Relaxed structures: Pa-3 PtAs2(100) on I-42m Cu2CdGeSe4(001)

1 cell of PtAs2(100) on 1 of Cu2CdGeSe4(001), with [001] along [100]; the film is strained by −4.0% and −4.0% in the plane and +2.7% along its normal. The learned potential PET-MAD placed the film on the substrate, for up to three pairs of terminations. DFT then relaxed up to 6 Å on each side of the interface, with the rest of the substrate held and the rest of the film rigid, and the same atoms of each slab alone.

The interface (32 As, 4 Cd, 8 Cu, 4 Ge, 16 Pt and 16 Se atoms), relaxed in r2SCAN+rVV10:
80
Lattice="5.754 0 0 0 5.754 0 0 0 60.48" pbc="T T F"
Cu 2.879 0.012 7.804
Se 4.601 1.435 7.86
Se 1.166 4.33 7.858
Cd 2.874 2.876 9.312
Ge 5.753 5.752 9.386
Se 1.338 1.329 10.874
Se 4.413 4.424 10.873
Cu 2.877 0 12.123
Cu 0 2.877 12.123
Se 4.204 1.55 13.387
Se 1.55 4.204 13.387
Cd 0 0 14.882
Ge 2.877 2.877 14.882
Se 1.55 1.55 16.378
Se 4.204 4.204 16.378
Cu 2.877 0 17.642
Cu 0 2.877 17.642
Se 4.427 1.327 18.905
Se 1.327 4.427 18.905
Ge 0 0 20.401
Cd 2.877 2.877 20.401
Se 1.327 1.327 21.897
Se 4.427 4.427 21.897
Cu 0.011 2.882 23.147
Cu 2.869 5.741 23.151
Se 4.204 1.549 24.381
Se 1.504 4.245 24.421
Ge 2.85 2.871 25.854
Cd 5.682 0.02 25.981
Se 1.649 1.476 27.346
Se 4.09 4.2 27.425
Cu 0.182 3.043 28.323
As 4.273 0.917 29.506
As 1.32 4.98 29.521
Pt 0.656 1.484 30.444
Pt 3.544 4.433 30.379
As 2.915 2.151 31.032
As 0.031 3.761 31.09
As 2.885 5.039 32.628
As 0.002 0.856 32.663
Pt 3.55 1.519 33.383
Pt 0.674 4.379 33.405
As 1.332 2.157 34.146
As 4.205 3.74 34.139
As 4.215 0.871 35.702
As 1.33 5.038 35.706
Pt 0.683 1.512 36.458
Pt 3.56 4.389 36.458
As 2.906 2.151 37.209
As 0.037 3.739 37.21
As 0.034 0.861 38.781
As 2.906 5.03 38.782
Pt 3.558 1.512 39.535
Pt 0.683 4.387 39.535
As 1.327 2.16 40.287
As 4.214 3.749 40.29
As 4.215 0.871 41.858
As 1.33 5.038 41.861
Pt 0.683 1.512 42.613
Pt 3.56 4.389 42.613
As 2.906 2.151 43.364
As 0.037 3.739 43.365
As 0.034 0.861 44.937
As 2.906 5.03 44.937
Pt 3.558 1.512 45.691
Pt 0.683 4.387 45.69
As 1.327 2.16 46.442
As 4.214 3.749 46.445
As 4.209 0.858 48.012
As 1.331 5.049 48.015
Pt 0.666 1.516 48.766
Pt 3.544 4.392 48.765
As 2.886 2.156 49.5
As 0.01 3.75 49.503
As 0.032 0.893 51.16
As 2.913 5.015 51.159
Pt 3.517 1.568 51.733
Pt 0.645 4.338 51.734
As 1.353 2.179 52.692
As 4.234 3.727 52.688

The strained slab of Pa-3 PtAs2(100) alone (32 As and 16 Pt atoms), relaxed in r2SCAN+rVV10:
48
Lattice="5.754 0 0 0 5.754 0 0 0 38.4" pbc="T T F"
As 4.297 0.877 7.585
As 1.42 5.053 7.586
Pt 0.696 1.474 8.573
Pt 3.573 4.455 8.574
As 2.962 2.143 9.131
As 0.085 3.786 9.132
As 5.748 0.878 10.778
As 2.871 5.05 10.779
Pt 3.541 1.533 11.513
Pt 0.663 4.396 11.514
As 1.324 2.178 12.268
As 4.2 3.751 12.269
As 4.212 0.882 13.829
As 1.327 5.048 13.832
Pt 0.681 1.523 14.584
Pt 3.557 4.399 14.584
As 2.904 2.162 15.335
As 0.034 3.749 15.336
As 0.031 0.871 16.907
As 2.904 5.041 16.908
Pt 3.556 1.523 17.662
Pt 0.68 4.398 17.661
As 1.324 2.171 18.413
As 4.212 3.76 18.416
As 4.212 0.882 19.984
As 1.327 5.048 19.987
Pt 0.681 1.523 20.739
Pt 3.557 4.399 20.739
As 2.904 2.162 21.49
As 0.034 3.749 21.491
As 0.031 0.871 23.063
As 2.904 5.041 23.063
Pt 3.556 1.523 23.817
Pt 0.68 4.398 23.816
As 1.324 2.171 24.568
As 4.212 3.76 24.571
As 4.206 0.869 26.138
As 1.328 5.059 26.141
Pt 0.663 1.527 26.892
Pt 3.542 4.403 26.891
As 2.883 2.167 27.626
As 0.007 3.761 27.629
As 0.029 0.904 29.286
As 2.91 5.026 29.285
Pt 3.514 1.579 29.859
Pt 0.642 4.349 29.86
As 1.35 2.19 30.818
As 4.231 3.737 30.814
